Relaxed structures: P63/mmc Ti2AlN(0001) on I4/mmm In(101)

9 cells of Ti2AlN(0001) on 7 of In(101), with [2-1-10] along [15-1]; the film is strained by −1.4% and −2.0% in the plane and +1.1% along its normal. The learned potential PET-MAD placed the film on the substrate, for up to three pairs of terminations. DFT then relaxed up to 6 Å on each side of the interface, with the rest of the substrate held and the rest of the film rigid, and the same atoms of each slab alone.

The interface (18 Al, 35 In, 18 N and 36 Ti atoms), relaxed in r2SCAN+rVV10:
107
Lattice="-8.2675 2.8819 0 -6.614 -5.7638 0 0 0 38.4" pbc="T T F"
In -8.268 -4.714 6.969
In -13.228 -1.832 6.969
In -9.921 -1.832 6.969
In -6.614 -1.832 6.969
In -3.307 -1.832 6.969
In -8.268 1.05 6.969
In -4.96 1.05 6.969
In -6.614 -5.7 9.677
In -11.574 -2.818 9.677
In -8.267 -2.818 9.677
In -4.96 -2.818 9.677
In -9.921 0.064 9.677
In -6.614 0.064 9.677
In -3.307 0.064 9.677
In -9.921 -3.795 12.308
In -6.614 -3.795 12.308
In -11.575 -0.913 12.308
In -8.268 -0.913 12.308
In -4.96 -0.913 12.308
In -1.653 -0.913 12.308
In -6.614 1.969 12.308
In -3.159 -1.962 14.914
In -9.787 -1.915 14.904
In -8.178 0.932 14.892
In -8.203 -4.756 14.962
In -13.163 -2.001 14.984
In -6.383 -1.884 14.99
In -4.886 0.995 14.969
In -7.191 -5.364 17.698
In -4.848 -3.565 17.678
In -7.568 -2.411 17.682
In -10.426 -1.851 17.759
In -2.911 -1.362 17.763
In -7.979 0.498 17.77
In -4.917 1.009 17.854
Ti -8.248 -4.09 20.107
Ti -13.725 -2.198 20.114
Ti -5.982 -2.169 20.113
Ti -8.755 -1.218 20.109
Ti -11.52 -0.267 20.105
Ti -9.322 1.67 20.114
Ti -10.979 -3.159 20.199
Ti -3.812 -0.243 20.203
Ti -6.539 0.701 20.203
N -6.558 -3.779 21.253
N -9.314 -2.809 21.305
N -12.073 -1.855 21.298
N -4.342 -1.865 21.302
N -7.107 -0.903 21.295
N -9.863 0.062 21.28
N -2.144 0.066 21.302
N -7.667 1.982 21.299
N -4.903 1.024 21.377
Ti -7.104 -5.37 22.468
Ti -9.846 -4.415 22.503
Ti -4.906 -3.46 22.473
Ti -12.628 -3.448 22.502
Ti -7.649 -2.503 22.467
Ti -10.412 -1.529 22.474
Ti -2.69 -1.542 22.477
Ti -5.456 -0.592 22.503
Ti -8.214 0.381 22.477
Al -8.207 -4.096 24.738
Al -10.963 -3.136 24.738
Al -13.718 -2.175 24.738
Al -6.002 -2.175 24.738
Al -8.758 -1.214 24.738
Al -11.514 -0.254 24.738
Al -3.797 -0.254 24.738
Al -6.553 0.707 24.738
Al -9.309 1.667 24.738
Ti -7.105 -5.38 26.957
Ti -9.861 -4.419 26.957
Ti -12.617 -3.458 26.957
Ti -4.9 -3.458 26.957
Ti -7.656 -2.498 26.957
Ti -10.412 -1.537 26.957
Ti -2.696 -1.537 26.957
Ti -5.451 -0.576 26.957
Ti -8.207 0.384 26.957
N -6.554 -3.779 28.139
N -9.31 -2.819 28.139
N -12.066 -1.858 28.139
N -4.35 -1.858 28.139
N -7.106 -0.898 28.139
N -9.861 0.063 28.139
N -2.145 0.063 28.139
N -4.901 1.024 28.139
N -7.657 1.984 28.139
Ti -8.207 -4.101 29.322
Ti -10.963 -3.141 29.322
Ti -13.719 -2.18 29.322
Ti -6.002 -2.18 29.322
Ti -8.758 -1.219 29.322
Ti -11.514 -0.259 29.322
Ti -3.798 -0.259 29.322
Ti -6.553 0.702 29.322
Ti -9.309 1.663 29.322
Al -7.099 -5.383 31.562
Al -9.855 -4.422 31.562
Al -12.611 -3.462 31.562
Al -4.895 -3.462 31.562
Al -7.65 -2.501 31.562
Al -10.406 -1.54 31.562
Al -2.69 -1.54 31.562
Al -5.446 -0.58 31.562
Al -8.202 0.381 31.562

The strained slab of P63/mmc Ti2AlN(0001) alone (18 Al, 18 N and 36 Ti atoms), relaxed in r2SCAN+rVV10:
72
Lattice="-8.2675 2.8819 0 -6.614 -5.7638 0 0 0 25.6" pbc="T T F"
Ti -8.229 -4.101 7.095
Ti -10.985 -3.141 7.095
Ti -13.741 -2.18 7.095
Ti -6.025 -2.18 7.095
Ti -8.78 -1.22 7.095
Ti -11.536 -0.259 7.095
Ti -3.82 -0.259 7.095
Ti -6.576 0.702 7.095
Ti -9.332 1.662 7.095
N -6.567 -3.779 8.251
N -9.322 -2.819 8.251
N -12.078 -1.858 8.251
N -4.362 -1.858 8.251
N -7.118 -0.897 8.251
N -9.874 0.063 8.251
N -2.157 0.063 8.251
N -4.913 1.024 8.251
N -7.669 1.985 8.251
Ti -7.113 -5.379 9.428
Ti -9.869 -4.418 9.428
Ti -12.625 -3.458 9.428
Ti -4.908 -3.458 9.428
Ti -7.664 -2.497 9.428
Ti -10.42 -1.536 9.428
Ti -2.704 -1.536 9.428
Ti -5.46 -0.576 9.428
Ti -8.215 0.385 9.428
Al -8.22 -4.096 11.682
Al -10.976 -3.136 11.682
Al -13.731 -2.175 11.682
Al -6.015 -2.175 11.682
Al -8.771 -1.214 11.682
Al -11.527 -0.254 11.682
Al -3.81 -0.254 11.682
Al -6.566 0.707 11.682
Al -9.322 1.668 11.682
Ti -7.118 -5.379 13.901
Ti -9.874 -4.419 13.901
Ti -12.63 -3.458 13.901
Ti -4.913 -3.458 13.901
Ti -7.669 -2.497 13.901
Ti -10.425 -1.537 13.901
Ti -2.708 -1.537 13.901
Ti -5.464 -0.576 13.901
Ti -8.22 0.384 13.901
N -6.567 -3.779 15.083
N -9.323 -2.819 15.083
N -12.079 -1.858 15.083
N -4.363 -1.858 15.083
N -7.118 -0.897 15.083
N -9.874 0.063 15.083
N -2.158 0.063 15.083
N -4.914 1.024 15.083
N -7.67 1.985 15.083
Ti -8.22 -4.101 16.266
Ti -10.976 -3.14 16.266
Ti -13.732 -2.18 16.266
Ti -6.015 -2.18 16.266
Ti -8.771 -1.219 16.266
Ti -11.527 -0.259 16.266
Ti -3.811 -0.259 16.266
Ti -6.566 0.702 16.266
Ti -9.322 1.663 16.266
Al -7.112 -5.383 18.505
Al -9.868 -4.422 18.505
Al -12.624 -3.461 18.505
Al -4.908 -3.461 18.505
Al -7.663 -2.501 18.505
Al -10.419 -1.54 18.505
Al -2.703 -1.54 18.505
Al -5.459 -0.58 18.505
Al -8.214 0.381 18.505
